Relaxed structures from a DFT study of Y on Al's site in a stack of amorphous Al2O3 between Mo(110) electrodes

They can include metastable forms and reference structures, such as a clean host or a free molecule. Learned potentials proposed many of the starting structures, and made any amorphous part.

A periodic cell (Al65Mo80O99Y), relaxed in r2SCAN:
245
Lattice="10.3305 0 0 -0.961 10.8722 0 0.2817 -0.5914 27.2371" pbc="T T T"
Mo 1.323 0.722 0.032
Mo 9.009 1.433 0.049
Mo 8.8 4.194 0.018
Mo 3.244 8.189 0.018
Mo 8.37 9.552 0.006
Mo 3.7 2.805 0.07
Mo 6.169 4.968 0.09
Mo 0.872 6.146 0.07
Mo 8.611 6.863 0.066
Mo 5.543 10.58 0.057
Mo 7.102 8.646 2.139
Mo 7.85 0.497 2.197
Mo 5.176 1.18 2.177
Mo 2.554 1.819 2.162
Mo -0.068 2.512 2.19
Mo 7.603 3.169 2.205
Mo 4.957 3.896 2.165
Mo 2.328 4.534 2.172
Mo -0.287 5.182 2.198
Mo 7.371 5.939 2.205
Mo 4.702 6.602 2.199
Mo 2.071 7.228 2.187
Mo -0.569 7.933 2.216
Mo 4.444 9.334 2.161
Mo 1.831 9.968 2.156
Mo -0.802 10.659 2.224
Mo 4.005 0.134 4.404
Mo 1.363 0.775 4.422
Mo 6.408 2.169 4.401
Mo 3.755 2.842 4.383
Mo 1.127 3.496 4.378
Mo 8.808 4.206 4.423
Mo 6.168 4.878 4.41
Mo 3.517 5.562 4.4
Mo 0.88 6.233 4.409
Mo 8.559 6.936 4.392
Mo 5.909 7.62 4.422
Mo 3.272 8.299 4.42
Mo 0.653 8.948 4.44
Mo 5.694 10.32 4.396
Mo 9.046 1.477 4.454
Mo 8.317 9.643 4.452
Mo 5.259 1.133 6.592
Mo 2.565 1.819 6.62
Mo -0.06 2.492 6.615
Mo 5.008 3.873 6.621
Mo 2.345 4.561 6.61
Mo -0.287 5.197 6.592
Mo 7.366 5.899 6.626
Mo 4.749 6.599 6.591
Mo 7.857 0.469 6.694
Mo 7.645 3.209 6.658
Mo 2.068 7.271 6.681
Mo -0.543 7.94 6.673
Mo 7.096 8.66 6.675
Mo 4.467 9.308 6.655
Mo 1.825 9.992 6.678
Mo -0.776 10.642 6.681
Mo 3.884 2.711 8.657
Mo 8.571 6.872 8.674
Mo 3.304 8.236 8.73
Mo 3.99 0.148 8.798
Mo 9.256 1.473 8.816
Mo 1.085 3.51 8.795
Mo 6.032 4.939 8.849
Mo 3.427 5.435 8.758
Mo 5.884 7.552 8.756
Mo 1.408 0.831 8.937
Mo 6.42 2.128 8.921
Mo 8.853 4.251 8.855
Mo 0.834 6.242 8.979
Mo 0.603 8.9 9.004
Mo 8.35 9.609 9.034
Mo 5.648 10.389 9.047
O 7.228 3.747 9.992
O 1.97 4.904 10.13
O 9.89 3.112 10.313
O 2.38 9.745 10.351
O 0.911 7.47 10.591
O 4.189 7.582 10.67
Al 4.111 9.334 11.034
Al 8.031 0.547 11.072
Al 8.052 7.795 11.099
O 1.468 0.898 11.171
Al 5.455 1.171 11.162
Al -0.769 10.466 11.23
O 5.415 4.894 11.281
Y 2.517 2.941 11.416
Al 6.852 3.926 11.747
Al 5.099 6.518 11.687
O 8.031 2.222 11.888
O 3.908 1.191 11.993
Al 2.737 -0.199 12.091
O 6.671 7.261 12.06
Al 9.512 3.335 12.22
O 8.379 4.776 12.182
Al 0.499 7.848 12.233
O 0.378 9.569 12.294
O 9.161 -0.066 12.381
O 9.179 7.329 12.548
O 0.86 3.776 12.608
O 3.358 9.48 12.691
O 6.151 0.873 12.88
O 3.344 3.735 13.342
O 4.579 7.056 13.338
O 6.3 3.4 13.4
Al 8.627 5.906 13.487
Al 7.478 2.012 13.643
O 1.521 7.487 13.66
Al 6.299 7.5 13.794
O 2.8 0.259 13.873
Al 4.634 0.544 13.875
Al 3.237 8.135 13.86
O 9 2.956 13.989
Al 1.785 4.004 14.104
Al 7.883 10.349 14.053
O 6.798 9.037 14.214
Al 4.801 3.587 14.268
O 9.916 5.465 14.617
O 7.256 6.223 14.57
O 7.832 0.728 14.843
O 9.383 10.507 14.997
O 4.538 2.043 15.12
O 2.275 5.442 15.111
Al 0.904 6.538 15.085
Al 1.758 -0.129 15.191
O 4.296 10.358 15.201
O 0.97 3.076 15.28
O 5.046 5.009 15.281
Al 9.596 3.737 15.516
O 3.62 7.824 15.573
Al 3.759 6.064 15.843
O 1.638 9.391 15.959
Al 6.832 -0.17 16.072
Al 6.655 5.317 16.131
O 7.875 3.946 16.196
O 1.968 1.129 16.38
Al 3.631 1.612 16.62
Al 3.421 9.47 16.603
Al 9.718 -0.037 16.679
O 0.517 7.04 16.726
O 7.352 9.79 16.701
O 9.757 1.718 17.031
Al 1.178 2.655 17.097
O 0.214 4.247 17.183
O 6.432 6.74 17.225
O 6.726 1.2 17.266
Al 0.813 8.663 17.408
O 4.212 0.255 17.519
Al 7.03 2.929 17.498
O 5.091 9.484 17.485
O 5.892 4.244 17.627
O 3.844 6 17.551
O -0.41 9.922 17.57
O 3.059 2.888 17.721
Al 6.587 8.461 17.654
Al 0.341 5.755 18.014
O 2.562 8.646 18.171
Al 5.647 0.289 18.635
Al 5.306 5.579 18.656
Al 3.21 7.074 18.733
Al 9.424 1.906 18.779
O 8.157 3.146 18.894
O 9.321 5.962 19.04
O 1.66 6.273 19.144
O 9.28 0.214 19.185
O 0.689 2.497 19.193
Al 3.964 2.977 19.25
O 0.358 8.467 19.215
O 5.467 2.049 19.311
O 7.261 8.467 19.287
Al -0.594 9.981 19.41
Al 8.275 4.773 19.634
O 4.782 7.175 19.593
Al 2.079 9.714 19.742
O 1.801 0.099 19.839
O 3.995 4.647 19.794
O 3.7 10.218 19.946
O 6.64 5.444 19.98
O 6.882 0.185 20.055
Al 7.359 10.002 20.357
Al 1.541 1.708 20.502
Al 0.886 7.267 20.48
Al 6.352 7.457 20.571
O 3.215 2.182 20.701
Al 6.511 1.826 20.851
O 9.036 9.783 21.12
O 1.723 8.777 21.192
O 9.014 4.545 21.298
O 8.146 1.961 21.412
Al 3.336 5.191 21.354
O 6.236 9.04 21.43
Al 4.751 10.055 21.356
O 5.713 3.315 21.585
O 2.146 6.428 21.619
O -0.37 7.382 21.715
Al 6.225 4.982 21.944
O 0.581 2.073 21.991
O 7.279 6.569 21.985
O 5.43 0.857 22.132
Al 9.326 2.957 22.081
O 4.73 5.933 22.117
Al 4.214 2.505 22.202
Al 8.954 6.086 22.166
O 3.002 3.89 22.521
Al 2.575 7.933 22.532
O 3.958 8.996 22.549
Al -0.384 9.072 22.539
O 1.416 -0.258 23.419
O 8.451 8.896 23.638
Al 0.713 1.343 23.662
O 1.199 8.311 23.749
O 9.254 3.502 23.764
O 6.168 4.714 23.783
Al 4.821 6.011 23.946
O 8.925 6.12 23.918
Al 5.513 0.733 24.017
O 4.391 2.211 23.966
O 5.807 10.262 23.989
O 9.324 0.972 24.066
O 3.371 7.179 24.129
O 5.907 7.424 24.079
Al 2.41 3.981 24.21
Al 7.656 7.349 24.159
Al 4.688 8.803 24.224
Al 7.541 10.294 24.241
O 1.19 5.317 24.397
O 6.726 1.979 24.712
O 1.526 2.532 24.687
O 3.348 10.289 24.716
Al 1.52 9.903 24.756
Al 5.469 3.425 24.857
O 3.918 4.692 24.91
Al 9.783 4.863 24.89
Al 8.475 2.376 24.958
Al 1.735 6.985 24.963
O 7.823 7.459 25.968
O 7.575 10.165 26.004
O 4.972 8.512 26.056
Mo 4.224 -0.364 27.073
Mo 1.347 2.821 27.05
Mo 3.814 4.994 27.115
Mo 6.623 1.709 27.156
Mo 6.149 7.054 27.206
Mo 0.918 8.384 27.226

A periodic cell (Al65Mo80O99Y), relaxed in r2SCAN:
245
Lattice="10.3305 0 0 -0.961 10.8722 0 0.2817 -0.5914 27.2371" pbc="T T T"
Mo 1.322 0.802 0.004
Mo 9.006 1.495 0.038
Mo 3.701 2.882 0.05
Mo 8.794 4.265 0.004
Mo 0.878 6.218 0.05
Mo 5.525 10.631 0.035
Mo 6.165 5.032 0.066
Mo 8.605 6.928 0.052
Mo 2.551 1.902 2.145
Mo 4.957 3.975 2.144
Mo 2.328 4.607 2.148
Mo 7.094 8.727 2.112
Mo 4.441 9.418 2.13
Mo 1.829 10.053 2.13
Mo 7.845 0.578 2.171
Mo 5.168 1.261 2.157
Mo -0.07 2.593 2.17
Mo 7.594 3.252 2.189
Mo -0.287 5.259 2.18
Mo 7.374 6.015 2.182
Mo 4.7 6.679 2.172
Mo 2.069 7.309 2.161
Mo -0.571 8.011 2.187
Mo -0.804 10.737 2.193
Mo 4.003 0.23 4.384
Mo 1.355 0.88 4.399
Mo 9.042 1.566 4.414
Mo 6.404 2.263 4.373
Mo 3.755 2.933 4.377
Mo 1.122 3.583 4.377
Mo 8.81 4.291 4.401
Mo 6.159 4.973 4.396
Mo 3.522 5.643 4.37
Mo 0.882 6.319 4.362
Mo 8.549 7.033 4.355
Mo 5.913 7.712 4.378
Mo 3.273 8.379 4.389
Mo 0.645 9.04 4.387
Mo 8.316 9.736 4.41
Mo 5.687 10.408 4.365
Mo -0.324 5.344 6.54
Mo 0.194 -0.118 6.618
Mo 7.854 0.599 6.649
Mo 5.253 1.222 6.588
Mo 2.583 1.926 6.635
Mo -0.044 2.61 6.643
Mo 7.634 3.298 6.624
Mo 5.004 3.935 6.608
Mo 2.324 4.679 6.59
Mo 7.348 6.017 6.589
Mo 4.737 6.694 6.585
Mo 2.077 7.377 6.59
Mo -0.531 8.027 6.607
Mo 7.098 8.747 6.631
Mo 4.48 9.402 6.624
Mo 1.837 10.089 6.621
Mo 3.491 5.65 8.607
Mo 3.79 2.803 8.741
Mo 8.604 7.013 8.748
Mo 3.289 8.307 8.708
Mo 0.632 9.082 8.735
Mo 4.005 0.173 8.766
Mo 9.227 1.505 8.76
Mo 1.013 3.773 8.774
Mo 8.805 4.406 8.774
Mo 6.051 5.005 8.765
Mo 5.927 7.663 8.759
Mo 8.34 9.765 8.846
Mo 6.313 2.194 8.936
Mo 1.391 0.866 9
Mo 5.673 10.461 9.009
Mo 0.85 6.314 9.103
O 7.223 3.777 9.932
O 2.217 2.719 10.025
O 9.788 3.148 10.149
O 2.49 9.59 10.344
O 4.396 7.62 10.621
O 1.337 6.477 10.935
Al 4.242 9.34 11.014
Al 8.151 0.29 11.088
O 5.204 4.907 11.091
O 1.405 0.428 11.24
Al 5.542 1.146 11.188
Al -0.744 9.924 11.171
Al 8.31 6.41 11.261
Al 6.471 3.781 11.559
Al 5.162 6.502 11.683
Al 9.406 3.268 11.886
O 3.965 0.866 11.955
Al 1.816 10.237 12.015
O 8.336 1.874 12.054
Y 2.253 2.284 12.089
O 8.159 4.617 12.051
O 6.825 6.94 12.089
O 0.48 9.006 12.109
Al 0.631 7.285 12.294
O 8.232 10.286 12.31
O 0.599 3.607 12.667
O 9.382 6.643 12.705
O 3.441 9.337 12.718
O 6.189 0.772 12.909
O 6.101 3.291 13.252
O 4.723 6.935 13.364
Al 7.432 1.97 13.642
O 3.082 3.679 13.554
O 1.686 7.311 13.748
O 2.702 0.106 13.766
Al 4.638 0.345 13.793
Al 8.711 5.169 13.767
Al 6.521 7.227 13.816
Al 3.38 7.981 13.889
Al 7.892 10.138 14.026
O 8.631 3.308 14.201
Al 4.662 3.503 14.279
Al 1.431 4.1 14.261
O 6.849 8.803 14.308
O -0.1 5.251 14.693
O 7.376 5.931 14.7
O 7.907 0.623 14.785
O 4.514 1.893 15.048
O 9.391 10.405 14.983
Al 1.765 -0.242 15.194
Al 1.006 6.517 15.205
O 4.308 10.249 15.192
O 0.835 2.875 15.323
O 5.054 4.866 15.346
O 2.284 5.328 15.374
O 3.682 7.718 15.617
Al 9.477 3.349 15.864
Al 3.801 5.959 15.94
Al 6.859 -0.257 16.042
O 1.653 9.286 15.966
Al 6.647 5.152 16.258
O 2.007 1.037 16.366
O 7.825 3.805 16.54
Al 3.676 1.499 16.586
Al 3.445 9.361 16.609
Al 9.714 -0.099 16.653
O 7.367 9.716 16.715
O 0.459 6.999 16.788
O 9.653 1.687 16.978
Al 1.297 2.59 17.14
O 6.727 1.092 17.25
O 0.248 4.119 17.293
O 6.443 6.632 17.304
Al 0.793 8.615 17.445
O 4.236 0.164 17.527
O 5.109 9.391 17.493
O 3.871 6.001 17.638
O -0.366 9.944 17.568
O 3.129 2.816 17.673
Al 6.606 8.377 17.67
Al 6.844 2.788 17.789
O 5.754 4.162 17.751
Al 0.34 5.681 18.042
O 2.553 8.604 18.202
Al 5.704 0.191 18.613
Al 5.314 5.59 18.722
Al 9.449 1.863 18.759
Al 3.206 7.047 18.817
O 9.31 5.886 19.049
O 0.77 2.353 19.098
O 8.146 3.031 19.059
O 9.315 0.182 19.177
O 5.578 2.056 19.228
Al 4.05 3.002 19.195
O 1.653 6.225 19.165
O 0.276 8.395 19.206
O 7.271 8.442 19.307
Al -0.559 9.954 19.424
Al 8.273 4.718 19.677
O 4.793 7.176 19.663
Al 2.167 9.706 19.71
O 3.979 4.64 19.822
O 1.856 0.035 19.868
O 3.773 10.211 19.942
O 6.935 0.188 20.047
O 6.647 5.4 20.015
Al 7.395 9.993 20.368
Al 1.611 1.667 20.482
Al 0.875 7.234 20.476
O 3.291 2.155 20.634
Al 6.368 7.47 20.61
Al 6.572 1.806 20.875
O 1.852 8.666 21.069
O 9.065 9.787 21.134
O 9.017 4.523 21.33
Al 3.316 5.15 21.383
Al 4.785 10.052 21.38
O 6.274 9.054 21.453
O 8.154 1.889 21.56
O 5.736 3.295 21.555
O 2.108 6.358 21.66
O -0.367 7.39 21.721
Al 6.225 4.97 21.943
O 0.618 2.068 21.95
O 7.285 6.569 21.99
O 5.442 0.852 22.117
Al 9.349 2.936 22.11
O 4.716 5.902 22.131
Al 4.241 2.48 22.181
Al 8.963 6.083 22.177
O 2.997 3.826 22.512
Al 2.605 7.891 22.502
O 3.971 8.985 22.538
Al -0.394 9.069 22.573
O 1.44 -0.254 23.402
Al 0.746 1.349 23.645
O 8.449 8.916 23.644
O 1.214 8.323 23.686
O 9.3 3.521 23.774
O 6.186 4.71 23.773
O 8.93 6.141 23.925
Al 5.537 0.743 24.02
O 4.424 2.21 23.95
Al 4.831 6.012 23.952
O 5.819 10.271 23.959
O 9.364 0.994 24.066
O 3.38 7.188 24.123
O 5.911 7.428 24.06
Al 2.416 3.986 24.206
Al 7.656 7.367 24.159
Al 4.695 8.813 24.213
Al 7.548 10.33 24.229
O 1.205 5.334 24.387
O 6.757 1.986 24.707
O 1.543 2.535 24.678
Al 1.547 9.903 24.741
O 3.368 10.299 24.696
Al 5.488 3.427 24.85
O 3.928 4.693 24.89
Al 9.802 4.89 24.896
Al 1.736 7.014 24.945
Al 8.503 2.4 24.958
O 7.819 7.519 25.956
O 5.002 8.542 26.032
O 7.564 10.227 25.99
Mo 1.344 2.881 27.048
Mo 4.209 -0.289 27.064
Mo 6.623 1.774 27.143
Mo 3.803 5.056 27.1
Mo 6.148 7.105 27.189
Mo 3.522 7.68 27.226
Mo 0.918 8.452 27.186
Mo 8.654 9.032 27.219

A periodic cell (Al66Mo80O99), relaxed in r2SCAN:
245
Lattice="10.3305 0 0 -0.961 10.8722 0 0.2817 -0.5914 27.2371" pbc="T T T"
Mo 1.316 0.777 0.036
Mo 8.795 4.234 0.02
Mo 3.247 8.248 0.03
Mo 8.371 9.6 0.019
Mo 8.994 1.468 0.064
Mo 3.691 2.855 0.082
Mo 6.153 5.004 0.104
Mo 0.871 6.191 0.091
Mo 8.605 6.9 0.085
Mo 5.517 10.601 0.06
Mo 7.831 0.548 2.207
Mo 5.159 1.231 2.194
Mo 2.54 1.875 2.177
Mo -0.082 2.561 2.203
Mo 7.583 3.22 2.222
Mo 4.946 3.944 2.187
Mo 2.32 4.579 2.191
Mo -0.297 5.223 2.217
Mo 7.363 5.981 2.216
Mo 4.689 6.646 2.214
Mo 2.061 7.273 2.205
Mo -0.58 7.975 2.226
Mo 7.085 8.691 2.151
Mo 4.434 9.383 2.167
Mo 1.817 10.019 2.169
Mo -0.816 10.707 2.229
Mo 3.99 0.197 4.414
Mo 1.346 0.843 4.438
Mo 6.393 2.233 4.418
Mo 3.737 2.904 4.429
Mo 1.113 3.546 4.417
Mo 8.798 4.252 4.441
Mo 6.147 4.939 4.44
Mo 3.511 5.605 4.428
Mo 0.87 6.277 4.416
Mo 8.544 6.985 4.406
Mo 5.9 7.672 4.427
Mo 3.263 8.345 4.434
Mo 0.634 9.006 4.431
Mo 5.677 10.375 4.407
Mo 9.03 1.534 4.453
Mo 8.305 9.699 4.454
Mo 5.231 1.197 6.621
Mo -0.306 5.261 6.606
Mo 7.345 5.95 6.647
Mo 4.72 6.66 6.646
Mo 2.064 7.332 6.649
Mo 7.842 0.536 6.694
Mo 2.551 1.903 6.682
Mo -0.079 2.568 6.672
Mo 7.632 3.265 6.668
Mo 4.979 3.918 6.692
Mo 2.313 4.633 6.681
Mo -0.547 7.983 6.661
Mo 7.08 8.708 6.68
Mo 4.452 9.368 6.658
Mo 1.814 10.051 6.653
Mo -0.812 10.717 6.652
Mo 3.444 5.616 8.722
Mo 8.614 6.958 8.704
Mo 3.95 0.23 8.793
Mo 9.216 1.528 8.818
Mo 3.796 2.79 8.846
Mo 5.894 7.635 8.767
Mo 3.264 8.294 8.754
Mo 0.614 9.104 8.788
Mo 1.373 0.84 8.91
Mo 6.342 2.184 8.917
Mo 1.071 3.659 8.903
Mo 8.872 4.33 8.872
Mo 6.062 4.995 8.867
Mo 8.305 9.684 8.999
Mo 5.641 10.439 9.035
Mo 0.793 6.333 9.155
O 7.254 3.757 9.975
O 9.84 3.111 10.288
O 2.66 3.552 10.35
O 2.462 9.712 10.377
O 4.223 7.603 10.67
O 1.176 6.72 10.968
Al 4.194 9.358 11.032
Al 8.033 0.441 11.059
Al 8.12 7.727 11.113
O 1.455 0.937 11.248
Al 5.407 1.248 11.164
O 5.478 4.941 11.227
Al -0.74 10.441 11.182
Al 6.861 3.927 11.715
Al 5.126 6.538 11.68
Al 2.42 2.553 11.803
O 3.783 1.269 11.863
O 8.048 2.101 11.878
Al 1.816 10.598 12.009
O 6.708 7.265 12.064
O 0.453 9.429 12.09
Al 9.529 3.205 12.186
O 8.434 4.695 12.169
Al 0.569 7.703 12.255
O 9.183 -0.192 12.367
O 0.944 3.387 12.546
O 9.212 7.29 12.586
O 3.429 9.5 12.71
O 6.042 0.882 12.88
O 6.298 3.372 13.348
O 3.291 3.475 13.25
O 4.612 7.042 13.343
Al 8.67 5.829 13.472
Al 7.459 1.969 13.619
O 1.556 7.516 13.734
O 2.796 0.193 13.815
Al 6.342 7.449 13.802
Al 4.632 0.435 13.92
Al 3.282 8.135 13.885
O 8.998 2.895 13.972
Al 1.77 3.888 14.053
Al 7.897 10.288 14.05
Al 4.771 3.481 14.194
O 6.806 8.983 14.264
O -0.331 5.368 14.55
O 7.291 6.143 14.549
O 7.811 0.668 14.8
O 2.322 5.343 15.013
O 9.402 10.461 14.989
O 4.542 1.962 15.117
Al 0.962 6.461 15.071
Al 1.781 -0.177 15.176
O 5.04 4.91 15.215
O 4.309 10.265 15.215
O 0.976 3.002 15.272
Al 9.607 3.647 15.508
O 3.634 7.75 15.591
Al 3.778 5.983 15.806
O 1.671 9.362 15.963
Al 6.854 -0.235 16.068
Al 6.652 5.234 16.091
O 7.888 3.879 16.176
O 1.988 1.076 16.369
Al 3.648 1.557 16.632
Al 3.443 9.4 16.63
Al 9.743 -0.093 16.681
O 0.568 6.975 16.708
O 7.374 9.743 16.7
O 9.767 1.667 17.016
Al 1.194 2.602 17.099
O 0.235 4.195 17.162
O 6.419 6.678 17.174
O 6.74 1.143 17.255
Al 0.845 8.607 17.396
O 4.232 0.198 17.523
Al 7.039 2.873 17.485
O 3.829 5.906 17.52
O 5.116 9.431 17.489
O 5.891 4.182 17.584
Al 6.601 8.394 17.633
O -0.391 9.853 17.562
O 3.067 2.831 17.726
Al 0.346 5.7 18.002
O 2.586 8.579 18.169
Al 5.665 0.239 18.636
Al 5.315 5.52 18.62
Al 3.21 6.988 18.707
Al 9.427 1.857 18.768
O 8.166 3.103 18.874
O 9.295 5.924 18.973
O 1.651 6.215 19.149
O 9.29 0.16 19.16
O 0.698 2.448 19.172
O 0.405 8.434 19.218
O 5.478 2.005 19.301
Al 3.972 2.932 19.254
O 7.273 8.405 19.264
Al -0.576 9.939 19.4
O 4.789 7.115 19.547
Al 8.281 4.734 19.617
O 1.813 0.069 19.82
O 3.996 4.607 19.781
Al 2.081 9.67 19.757
O 6.64 5.386 19.941
O 3.709 10.166 19.947
O 6.899 0.147 20.055
Al 7.369 9.94 20.337
Al 1.547 1.674 20.496
Al 0.908 7.238 20.494
Al 6.349 7.399 20.543
O 3.221 2.147 20.705
Al 6.52 1.796 20.849
O 9.05 9.739 21.102
O 1.68 8.792 21.244
O 9.043 4.526 21.274
Al 3.357 5.175 21.343
O 8.158 1.951 21.394
O 6.236 8.983 21.4
Al 4.769 10.026 21.355
O 5.715 3.288 21.571
O 2.192 6.44 21.598
O -0.355 7.339 21.716
Al 6.234 4.949 21.937
O 7.284 6.519 21.936
O 0.591 2.055 21.981
O 5.446 0.834 22.124
Al 9.338 2.942 22.075
O 4.75 5.917 22.101
Al 4.219 2.487 22.202
Al 8.951 6.058 22.166
O 3.011 3.882 22.514
Al 2.584 7.931 22.549
Al -0.339 9.052 22.524
O 3.969 8.985 22.551
O 1.44 -0.259 23.422
O 8.477 8.902 23.636
Al 0.732 1.341 23.661
O 9.258 3.511 23.75
O 6.173 4.691 23.772
O 1.211 8.302 23.767
Al 4.841 6 23.936
O 8.914 6.12 23.92
Al 5.533 0.723 24.012
O 4.406 2.198 23.959
O 5.831 10.252 23.969
O 9.342 0.984 24.065
O 3.39 7.17 24.126
O 5.934 7.412 24.063
Al 2.416 3.99 24.205
Al 7.682 7.371 24.189
Al 4.712 8.794 24.221
Al 7.564 10.302 24.243
O 1.196 5.326 24.384
O 6.739 1.972 24.717
O 1.533 2.541 24.68
O 3.37 10.287 24.72
Al 1.54 9.905 24.764
Al 5.474 3.415 24.86
O 3.929 4.689 24.908
Al 9.791 4.869 24.891
Al 8.486 2.389 24.959
Al 1.758 6.982 24.983
O 7.827 7.497 25.985
O 5.002 8.51 26.049
O 7.569 10.198 26.009
Mo 4.203 -0.312 27.086
Mo 1.337 2.86 27.064
Mo 3.804 5.029 27.129
Mo 6.612 1.746 27.171
Mo 6.151 7.084 27.22
Mo 0.915 8.427 27.231
